Relaxed surfaces of YCo4Si (Cmmm)

Miller indices refer to the conventional cell with roughly a = 4.9 Å, b = 8.5 Å, c = 3.9 Å. A slab's termination, or an adsorbate's site, needn't be the most stable one. Unless it was free, the lattice is the bulk crystal's, which may come from another functional.

A (010) slab (16 Co, 4 Si and 4 Y atoms, net moment 1.2 μB), relaxed in r2SCAN with the first 9 atoms held:
24
Lattice="3.9441 0 0 0 4.8997 0 0 0 31.0626" pbc="T T F"
Co 1.972 1.225 12.601
Co 1.972 3.675 12.601
Co 0 0 13.228
Si 1.972 0 14.764
Y 0 2.45 14.764
Co 0 0 16.299
Co 1.972 1.225 16.926
Co 1.972 3.675 16.926
Co 0 2.45 17.553
Co 0 0 7.747
Co 1.972 1.197 8.449
Co 1.972 3.702 8.449
Co 0 2.45 8.749
Y 0 0 10.439
Si 1.972 2.45 10.514
Co 0 2.45 12.018
Y 0 0 19.096
Si 1.972 2.45 19.106
Co 0 2.45 20.642
Co 1.972 1.239 21.206
Co 1.972 3.66 21.206
Co 0 0 21.843
Si 1.972 0 23.249
Y 0 2.45 23.365

A (110) slab (24 Co, 6 Si and 6 Y atoms), relaxed in r2SCAN with the first 12 atoms held:
36
Lattice="3.9441 0 0 0 9.9405 0 0 0 26.7148" pbc="T T F"
Y 0 2.415 11.913
Co 1.972 4.9 11.913
Y 0 7.385 11.913
Co 1.972 9.87 11.913
Co 0 4.959 13.288
Co 0 9.929 13.288
Co 1.972 1.138 14.045
Si 1.972 3.623 14.045
Co 1.972 6.108 14.045
Si 1.972 8.593 14.045
Co 0 2.287 14.802
Co 0 7.257 14.802
Y 0 4.874 7.697
Y 0 9.845 7.697
Co 1.972 2.343 7.841
Co 1.972 7.313 7.841
Co 0 2.38 8.992
Co 0 7.351 8.992
Si 1.972 1.11 9.849
Co 1.972 3.627 9.77
Si 1.972 6.08 9.849
Co 1.972 8.597 9.77
Co 0 4.806 10.456
Co 0 9.776 10.456
Co 1.972 2.374 16.211
Y 0 4.812 16.167
Co 1.972 7.344 16.211
Y 0 9.782 16.167
Co 0 2.332 17.816
Co 0 7.302 17.816
Co 1.972 3.606 18.25
Co 1.972 8.576 18.25
Si 1.972 1.098 18.306
Si 1.972 6.068 18.306
Co 0 4.792 18.824
Co 0 9.762 18.824

A (201) slab (40 Co, 10 Si and 10 Y atoms), relaxed in r2SCAN:
60
Lattice="8.649 0 0 0 9.2861 0 0 0 25.7054" pbc="T T F"
Si 4.324 8.343 7.923
Y 0 0.981 8.645
Y 4.324 5.407 8.693
Co 2.243 7.683 8.722
Co 6.406 7.683 8.722
Co 2.924 0.699 8.834
Co 5.725 0.699 8.834
Co 2.233 3.146 8.828
Co 6.416 3.146 8.828
Co 1.417 5.32 8.751
Co 7.231 5.32 8.751
Si 0 7.166 9.561
Si 4.325 2.381 9.793
Co 1.44 8.851 10.557
Co 7.209 8.85 10.557
Co 2.172 6.435 10.715
Co 6.477 6.435 10.715
Co 2.148 1.792 10.788
Co 6.501 1.792 10.788
Co 2.887 4.061 10.843
Co 5.762 4.061 10.843
Y 0 4.169 10.8
Y 4.324 8.749 10.931
Si 0 1.133 11.77
Si 4.324 5.767 11.832
Y 0 7.522 12.7
Co 1.592 2.852 12.832
Co 7.057 2.852 12.832
Co 2.162 0.501 12.853
Co 6.487 0.501 12.853
Co 2.162 5.144 12.853
Co 6.487 5.144 12.853
Co 2.733 7.437 12.874
Co 5.916 7.437 12.873
Y 4.325 2.767 13.006
Si 0 4.522 13.873
Si 4.325 9.155 13.935
Y 0 1.54 14.775
Y 4.325 6.119 14.905
Co 1.438 6.227 14.862
Co 7.211 6.227 14.862
Co 2.176 8.496 14.918
Co 6.473 8.496 14.918
Co 2.153 3.853 14.99
Co 6.496 3.853 14.99
Co 2.884 1.438 15.149
Co 5.765 1.438 15.149
Si 0 7.907 15.913
Si 4.324 3.122 16.145
Co 1.4 0.304 16.871
Co 7.249 0.304 16.871
Co 2.092 7.143 16.877
Co 6.557 7.143 16.877
Co 2.081 2.606 16.983
Co 6.568 2.606 16.983
Y 0 4.881 17.013
Co 2.907 4.969 16.955
Co 5.742 4.969 16.955
Y 4.324 0.021 17.06
Si 0 1.946 17.782

A (041) slab (48 Co, 12 Si and 12 Y atoms, net moment 0.7 μB), relaxed in r2SCAN:
72
Lattice="4.8997 0 0 0 17.9917 0 0 0 26.6761" pbc="T T F"
Y 2.45 2.035 7.796
Co 2.45 6.919 8.534
Co 0 15.959 8.491
Si 0 0.363 8.619
Co 1.189 4.894 8.764
Co 3.711 4.894 8.764
Si 2.45 9.267 8.756
Co 1.261 13.956 8.789
Co 3.639 13.956 8.789
Co 2.45 11.816 8.949
Co 0 2.844 9.016
Y 0 7.644 9.487
Y 2.45 16.645 9.56
Co 0 12.362 9.92
Co 2.45 3.437 10.048
Co 1.191 10.373 10.432
Co 3.709 10.373 10.432
Co 1.234 1.396 10.531
Co 3.666 1.396 10.531
Si 2.45 5.946 10.593
Si 0 14.915 10.565
Co 0 17.387 10.945
Co 2.45 8.361 10.996
Y 2.45 13.103 11.389
Y 0 4.124 11.484
Co 0 9 12.017
Co 2.45 17.951 12.038
Si 0 11.427 12.324
Si 2.45 2.417 12.399
Co 1.179 6.922 12.405
Co 3.72 6.922 12.405
Co 1.226 15.926 12.421
Co 3.674 15.926 12.421
Co 2.45 4.875 12.712
Co 0 13.884 12.787
Y 2.45 9.712 13.3
Y 0 0.683 13.376
Co 2.45 14.502 13.889
Co 0 5.52 13.964
Co 1.271 3.472 14.271
Co 3.629 3.472 14.271
Si 0 7.977 14.277
Co 1.224 12.46 14.255
Co 3.676 12.46 14.255
Si 2.45 16.959 14.352
Co 0 10.435 14.638
Co 2.45 1.395 14.659
Y 2.45 6.27 15.193
Y 0 15.283 15.287
Co 0 2.033 15.68
Co 2.45 10.999 15.731
Si 0 4.448 16.084
Co 1.216 8.999 16.145
Co 3.683 8.999 16.145
Si 2.45 13.471 16.111
Co 1.259 0.021 16.244
Co 3.641 0.021 16.244
Co 0 6.957 16.628
Co 2.45 16.024 16.756
Y 0 11.741 17.116
Y 2.45 2.751 17.189
Co 2.45 7.55 17.66
Co 0 16.57 17.727
Si 0 1.128 17.92
Co 1.261 5.5 17.912
Co 3.639 5.5 17.912
Co 1.189 14.43 17.887
Co 3.711 14.43 17.887
Co 0 3.475 18.142
Si 2.45 10.032 18.057
Co 2.45 12.427 18.185
Y 0 8.359 18.88

A (010) slab (64 Co, 16 Si and 16 Y atoms), relaxed in r2SCAN:
96
Lattice="6.29 0 0 2.6873 12.2895 0 0 0 32.598" pbc="T T F"
Y 0.008 0.011 7.853
Si 3.221 0.067 7.945
Si 6.886 3.005 7.945
Y 3.809 3.061 7.853
Co 3.252 7.681 9.247
Co 1.908 1.536 9.312
Co 5.799 4.708 9.253
Co 6.995 10.654 9.253
Co 1.714 3.884 9.854
Co 3.611 5.391 9.891
Co 5.446 6.932 9.913
Co 7.348 8.43 9.913
Co 2.893 9.971 9.891
Co 4.79 11.478 9.854
Co 4.119 0.744 9.979
Co 5.987 2.329 9.979
Co 1.354 6.135 10.329
Co 5.15 9.227 10.329
Co 0.022 0.045 10.529
Co 3.795 3.028 10.529
Y 3.252 7.681 11.916
Si 2.576 4.606 12.025
Y 5.757 4.625 11.97
Si 6.397 7.681 12.035
Y 7.037 10.737 11.97
Si 3.928 10.755 12.025
Y 1.908 1.536 12.093
Si 5.053 1.536 12.064
Co 1.366 6.172 13.505
Co 5.138 9.19 13.505
Co 3.858 3.109 13.57
Co 8.936 12.253 13.57
Co 3.513 5.372 14.137
Co 5.443 6.889 14.112
Co 7.351 8.473 14.112
Co 2.991 9.99 14.137
Co 4.084 0.786 14.198
Co 6.022 2.286 14.198
Co 1.607 3.823 14.165
Co 4.897 11.539 14.165
Co 3.252 7.681 14.719
Co 1.908 1.536 14.843
Co 5.678 4.556 14.753
Co 7.116 10.806 14.753
Y 1.345 6.145 16.235
Si 4.488 6.147 16.235
Si 2.016 9.215 16.235
Y 5.159 9.217 16.235
Y 0.001 0.001 16.363
Si 3.144 0.002 16.364
Si 0.672 3.07 16.364
Y 3.815 3.072 16.363
Co 5.772 4.661 17.846
Co 3.252 7.681 17.756
Co 7.022 10.701 17.846
Co 1.908 1.536 17.88
Co 3.554 5.395 18.433
Co 5.428 6.931 18.401
Co 7.366 8.431 18.401
Co 2.95 9.967 18.433
Co 4.1 0.744 18.487
Co 6.007 2.328 18.487
Co 1.648 3.845 18.461
Co 4.856 11.516 18.461
Co 7.593 6.108 19.029
Co 5.201 9.254 19.029
Co 0.022 0.027 19.094
Co 3.795 3.045 19.094
Y 3.252 7.681 20.505
Si 6.397 7.681 20.535
Si 5.053 1.536 20.564
Si 2.584 4.61 20.573
Y 5.693 4.592 20.628
Si 3.92 10.751 20.573
Y 7.101 10.77 20.628
Y 1.908 1.536 20.682
Co 1.365 6.189 22.07
Co 5.139 9.173 22.07
Co 3.806 3.082 22.269
Co 2.698 12.28 22.269
Co 5.463 6.888 22.62
Co 7.331 8.474 22.62
Co 4.102 0.787 22.685
Co 6.004 2.285 22.685
Co 1.55 3.826 22.708
Co 3.447 5.333 22.744
Co 3.058 10.029 22.744
Co 4.955 11.536 22.708
Co 5.651 4.51 23.345
Co 3.252 7.681 23.286
Co 7.143 10.852 23.345
Co 1.908 1.536 23.351
Y 1.352 6.156 24.746
Si 4.565 6.212 24.654
Y 5.152 9.206 24.746
Si 8.229 9.15 24.654
